Relaxed crystal structures

HfPbB (P-3m1), relaxed in r2SCAN:
{"group": "P-3m1", "cell": {"a": 3.241, "c": 12.049}, "sites": [["B", "2d", "1/3", "2/3", -0.0009], ["Hf", "2c", 0, 0, 0.1367], ["Pb", "2d", "1/3", "2/3", 0.358]]}

Hf5Pb2B8 (P-6m2), relaxed in r2SCAN:
{"group": "P-6m2", "cell": {"a": 3.175, "c": 22.616}, "sites": [["Hf", "1a", 0, 0, 0], ["Hf", "2g", 0, 0, 0.1532], ["Hf", "2g", 0, 0, 0.3032], ["B", "2h", "1/3", "2/3", 0.0765], ["B", "2i", "2/3", "1/3", 0.0765], ["B", "2h", "1/3", "2/3", 0.2295], ["B", "2i", "2/3", "1/3", 0.2299], ["Pb", "2h", "1/3", "2/3", 0.4217]]}

Hf4Zr2PbSnB10 (P3m1), relaxed in r2SCAN:
{"group": "P3m1", "cell": {"a": 3.176, "c": 25.37}, "sites": [["Hf", "1a", 0, 0, 0.0679], ["Hf", "1a", 0, 0, 0.9321], ["Hf", "1a", 0, 0, 0.2045], ["Hf", "1a", 0, 0, 0.7955], ["Zr", "1a", 0, 0, 0.3401], ["Zr", "1a", 0, 0, 0.6601], ["B", "1b", "1/3", "2/3", 0], ["B", "1c", "2/3", "1/3", 0], ["B", "1b", "1/3", "2/3", 0.1363], ["B", "1c", "2/3", "1/3", 0.1363], ["B", "1b", "1/3", "2/3", 0.8637], ["B", "1c", "2/3", "1/3", 0.8637], ["B", "1b", "1/3", "2/3", 0.2725], ["B", "1c", "2/3", "1/3", 0.2727], ["B", "1b", "1/3", "2/3", 0.7275], ["B", "1c", "2/3", "1/3", 0.7274], ["Sn", "1b", "1/3", "2/3", 0.4379], ["Pb", "1b", "1/3", "2/3", 0.5583]]}

Hf3Zr2Pb2B8 (P-6m2), relaxed in r2SCAN:
{"group": "P-6m2", "cell": {"a": 3.187, "c": 22.398}, "sites": [["Hf", "1a", 0, 0, 0], ["Hf", "2g", 0, 0, 0.1544], ["Zr", "2g", 0, 0, 0.3075], ["B", "2h", "1/3", "2/3", 0.0772], ["B", "2i", "2/3", "1/3", 0.0772], ["B", "2h", "1/3", "2/3", 0.2313], ["B", "2i", "2/3", "1/3", 0.2314], ["Pb", "2h", "1/3", "2/3", 0.4259]]}

Hf2ZrPbB5 (P-6m2), relaxed in r2SCAN:
{"group": "P-6m2", "cell": {"a": 3.179, "c": 25.919}, "sites": [["Hf", "2g", 0, 0, 0.0664], ["Hf", "2g", 0, 0, 0.2003], ["Zr", "2g", 0, 0, 0.3325], ["B", "1c", "1/3", "2/3", 0], ["B", "1e", "2/3", "1/3", 0], ["B", "2h", "1/3", "2/3", 0.1334], ["B", "2i", "2/3", "1/3", 0.1334], ["B", "2h", "1/3", "2/3", 0.2667], ["B", "2i", "2/3", "1/3", 0.2668], ["Pb", "2h", "1/3", "2/3", 0.4354]]}

Hf2ZrPbB5 (P-6m2), relaxed in PBEsol:
{"group": "P-6m2", "cell": {"a": 3.165, "c": 25.593}, "sites": [["Hf", "2g", 0, 0, 0.0667], ["Hf", "2g", 0, 0, 0.2011], ["Zr", "2g", 0, 0, 0.3337], ["B", "1c", "1/3", "2/3", 0], ["B", "1e", "2/3", "1/3", 0], ["B", "2h", "1/3", "2/3", 0.1339], ["B", "2i", "2/3", "1/3", 0.1339], ["B", "2h", "1/3", "2/3", 0.2678], ["B", "2i", "2/3", "1/3", 0.268], ["Pb", "2h", "1/3", "2/3", 0.4363]]}

Hf2ZrPbB5 (Cmcm), relaxed in r2SCAN:
{"group": "Cmcm", "cell": {"a": 3.447, "b": 42.8, "c": 3.153}, "sites": [["Hf", "4c", 0, 0.0319, 0.25], ["Hf", "4c", 0, 0.9041, 0.25], ["Zr", "4c", 0, 0.1601, 0.25], ["B", "4c", 0, 0.4895, 0.25], ["B", "4c", 0, 0.4469, 0.25], ["B", "4c", 0, 0.574, 0.25], ["B", "4c", 0, 0.6172, 0.25], ["B", "4c", 0, 0.3628, 0.25], ["Pb", "4c", 0, 0.2847, 0.25]]}

Hf2ZrPbB5 (Cmmm), relaxed in r2SCAN:
{"group": "Cmmm", "cell": {"a": 3.157, "b": 42.826, "c": 3.442}, "sites": [["Hf", "4i", 0, 0.2818, 0], ["Hf", "4i", 0, 0.1542, 0], ["Zr", "4i", 0, 0.4103, 0], ["B", "4j", 0, 0.2395, 0.5], ["B", "4j", 0, 0.197, 0.5], ["B", "4j", 0, 0.324, 0.5], ["B", "4j", 0, 0.3671, 0.5], ["B", "4j", 0, 0.1128, 0.5], ["Pb", "4j", 0, 0.0366, 0.5]]}
